Relaxed structures: F-43m YPtSb(110) on I4mm Pb2ZrTiO6(100) [perovskite (110)]

3 cells of YPtSb(110) on 2 of Pb2ZrTiO6(100), with [1-1-2] along [001]; the film is strained by +3.1% and −0.1% in the plane and −1.1% along its normal. The learned potential PET-MAD placed the film on the substrate, for up to three pairs of terminations. DFT then relaxed up to 6 Å on each side of the interface, with the rest of the substrate held and the rest of the film rigid, and the same atoms of each slab alone.

The strained slab of F-43m YPtSb(110) alone (30 Pt, 30 Sb and 30 Y atoms), relaxed in r2SCAN+rVV10:
90
Lattice="0 8.287 0 -11.366 0 0 0 0 34.56" pbc="T T F"
Sb -1.177 1.292 6.856
Sb -4.965 4.054 6.856
Sb -8.754 6.816 6.856
Y -6.869 1.311 6.986
Y -10.658 4.073 6.986
Y -3.081 6.835 6.986
Pt -4.026 1.256 7.192
Pt -7.814 4.018 7.192
Pt -0.237 6.781 7.192
Y -3.094 2.724 9.234
Y -6.883 5.487 9.234
Y -10.672 8.249 9.234
Sb -8.791 2.649 9.254
Pt -0.214 2.735 9.26
Sb -1.214 5.411 9.254
Pt -4.002 5.497 9.26
Sb -5.002 8.173 9.254
Pt -7.791 8.26 9.26
Y -6.883 1.327 11.543
Pt -4.029 1.295 11.543
Sb -1.193 1.303 11.543
Y -10.672 4.089 11.543
Pt -7.818 4.057 11.543
Sb -4.982 4.066 11.543
Sb -8.771 6.828 11.543
Pt -0.24 6.82 11.543
Y -3.095 6.851 11.543
Sb -8.771 2.684 13.839
Y -3.095 2.708 13.838
Pt -0.24 2.676 13.839
Pt -4.029 5.438 13.839
Sb -1.193 5.447 13.839
Y -6.883 5.47 13.838
Y -10.672 8.233 13.838
Pt -7.818 8.201 13.839
Sb -4.982 8.209 13.839
Y -6.883 1.327 16.134
Pt -4.029 1.295 16.135
Sb -1.193 1.303 16.135
Y -10.672 4.089 16.134
Pt -7.818 4.057 16.135
Sb -4.982 4.066 16.135
Sb -8.771 6.828 16.135
Pt -0.24 6.82 16.135
Y -3.095 6.851 16.134
Sb -8.771 2.684 18.43
Y -3.095 2.708 18.43
Pt -0.24 2.676 18.431
Pt -4.029 5.438 18.431
Sb -1.193 5.447 18.43
Y -6.883 5.47 18.43
Y -10.672 8.233 18.43
Pt -7.818 8.201 18.431
Sb -4.982 8.209 18.43
Y -6.883 1.327 20.726
Pt -4.029 1.295 20.727
Sb -1.193 1.303 20.726
Y -10.672 4.089 20.726
Pt -7.818 4.057 20.727
Sb -4.982 4.066 20.726
Sb -8.771 6.828 20.726
Pt -0.24 6.82 20.727
Y -3.095 6.851 20.726
Sb -8.771 2.684 23.022
Y -3.095 2.708 23.021
Pt -0.24 2.676 23.022
Pt -4.029 5.438 23.022
Sb -1.193 5.447 23.022
Y -6.883 5.47 23.021
Y -10.672 8.233 23.021
Pt -7.818 8.201 23.022
Sb -4.982 8.209 23.022
Pt -4.012 1.331 25.333
Sb -1.202 1.284 25.301
Y -6.869 1.353 25.31
Sb -4.99 4.046 25.301
Y -10.658 4.115 25.31
Pt -7.801 4.094 25.333
Sb -8.779 6.808 25.301
Y -3.08 6.878 25.31
Pt -0.224 6.856 25.333
Pt -0.225 2.694 27.394
Pt -4.013 5.456 27.394
Pt -7.802 8.218 27.394
Y -3.088 2.709 27.587
Y -6.877 5.472 27.587
Y -10.665 8.234 27.587
Sb -8.76 2.662 27.694
Sb -1.183 5.424 27.694
Sb -4.971 8.187 27.694
